Relaxed surfaces of AsBO4 (I-4)

Miller indices refer to the conventional cell with roughly a = 4.5 Å, c = 6.8 Å. A slab's termination, or an adsorbate's site, needn't be the most stable one. Unless it was free, the lattice is the bulk crystal's, which may come from another functional.

A (100) slab with H2O added as an adsorbate (8 As, 8 B, 2 H and 33 O atoms), relaxed in r2SCAN with the first 14 atoms held:
51
Lattice="4.4859 6.8128 0 -4.4859 6.8128 0 0 0 23.08" pbc="T T F"
O -3.809 5.825 5.6
O 0.682 5.826 5.599
O -1.383 7.638 6.307
O 3.101 7.638 6.311
As 0.017 6.712 6.743
As 0.016 13.527 6.744
B -2.164 8.28 7.225
B 2.321 8.278 7.229
O -3.47 7.993 7.463
O 1.014 7.991 7.468
O -1.575 2.503 7.949
O -1.573 9.315 7.948
O -0.675 5.992 8.153
O 3.812 5.996 8.156
O 1.01 4.371 8.45
O 0.979 11.114 8.465
B -0.008 5.191 9.12
B -0.02 11.979 9.135
As 2.21 3.448 9.183
As 2.179 10.215 9.211
O -1.034 4.337 9.822
O -1.032 11.17 9.855
O -3.761 5.929 10.167
O 0.638 5.928 10.218
O 1.494 2.469 10.333
O 1.556 9.348 10.507
O 3.217 7.676 10.789
O -1.275 7.79 10.816
H -0.225 4.059 11.241
As -4.453 6.808 11.429
As -0.077 6.826 11.479
B 2.2 8.447 11.541
B -2.295 8.64 11.505
O 0.125 3.736 12.097
O 1.169 7.689 12.167
O -3.307 7.787 12.165
H -0.528 2.947 12.305
O -1.708 9.564 12.407
O 2.842 9.112 12.644
O -0.606 12.627 12.651
O -0.663 5.908 12.754
O 1.306 11.291 13.105
B 0.007 4.705 13.289
B 0.01 11.604 13.377
O 1.353 4.864 13.722
As 2.221 10.072 14.023
As -2.225 10.208 13.969
O -0.825 4.115 14.311
O -0.704 10.964 14.331
O -2.783 9.117 14.991
O 1.511 9.247 15.179

A (100) slab with H2O added as an adsorbate (8 As, 8 B, 2 H and 33 O atoms), relaxed in r2SCAN with the first 14 atoms held:
51
Lattice="4.4859 6.8128 0 -4.4859 6.8128 0 0 0 23.08" pbc="T T F"
O -3.809 5.825 5.6
O 0.682 5.826 5.599
O -1.383 7.638 6.307
O 3.101 7.638 6.311
As 0.017 6.712 6.743
As 0.016 13.527 6.744
B -2.164 8.28 7.225
B 2.321 8.278 7.229
O -3.47 7.993 7.463
O 1.014 7.991 7.468
O -1.575 2.503 7.949
O -1.573 9.315 7.948
O -0.675 5.992 8.153
O 3.812 5.996 8.156
O 0.995 4.341 8.44
O 0.989 11.137 8.435
B -0.013 5.171 9.123
B -0.014 11.972 9.115
As 2.205 3.449 9.184
As 2.21 10.263 9.185
O -1.022 4.354 9.844
O -1.022 11.161 9.844
O -3.762 5.918 10.162
O 0.71 5.942 10.167
O 1.507 2.523 10.402
O 1.526 9.333 10.411
O 3.256 7.74 10.72
O -1.221 7.788 10.722
As -4.453 6.847 11.379
As 0.01 6.855 11.395
B -2.243 8.581 11.448
B 2.262 8.568 11.445
O -3.242 7.732 12.13
O 1.251 7.737 12.138
O -1.529 2.593 12.394
O -1.602 9.414 12.424
O -0.708 5.942 12.626
O 3.814 5.901 12.621
O 1.146 4.547 13.116
O 1.205 11.358 13.092
B -0.096 11.663 13.335
B -0.038 5.134 13.627
As 2.172 3.334 13.817
As 2.27 10.129 13.789
O -0.881 11.045 14.263
O -0.956 4.328 14.371
H 0.926 7.032 14.515
O 0.461 6.212 14.793
O 1.604 9.117 14.852
O -2.887 9.23 14.997
H -0.257 6.477 15.385

A (100) slab (8 As, 8 B and 32 O atoms), relaxed in r2SCAN with the first 14 atoms held:
48
Lattice="4.4859 6.8128 0 -4.4859 6.8128 0 0 0 23.08" pbc="T T F"
O -3.809 5.825 5.6
O 0.682 5.826 5.599
O -1.383 7.638 6.307
O 3.101 7.638 6.311
As 0.017 6.712 6.743
As 0.016 13.527 6.744
B -2.164 8.28 7.225
B 2.321 8.278 7.229
O -3.47 7.993 7.463
O 1.014 7.991 7.468
O -1.575 2.503 7.949
O -1.573 9.315 7.948
O -0.675 5.992 8.153
O 3.812 5.996 8.156
O 0.993 4.334 8.438
O 0.992 11.145 8.436
B -0.015 5.165 9.12
B -0.013 11.977 9.119
As 2.207 3.448 9.184
As 2.206 10.262 9.185
O -1.024 4.351 9.844
O -1.022 11.162 9.844
O -3.769 5.926 10.166
O 0.714 5.93 10.166
O 1.511 2.522 10.403
O 1.515 9.335 10.406
O -1.235 7.76 10.727
O 3.249 7.751 10.725
As 0.022 0.039 11.385
As 0.022 6.859 11.386
B -2.245 8.572 11.451
B 2.246 8.57 11.452
O -3.251 7.738 12.132
O 1.238 7.741 12.135
O -1.576 2.586 12.415
O -1.588 9.403 12.416
O -0.683 5.911 12.622
O 3.807 5.903 12.621
O 1.213 4.589 13.105
O 1.214 11.388 13.106
B -0.093 4.877 13.342
B -0.092 11.679 13.342
As -2.278 10.121 13.827
As 2.218 10.114 13.827
O -0.872 4.234 14.261
O -0.874 11.04 14.261
O 1.542 2.425 14.973
O 1.56 9.226 14.974
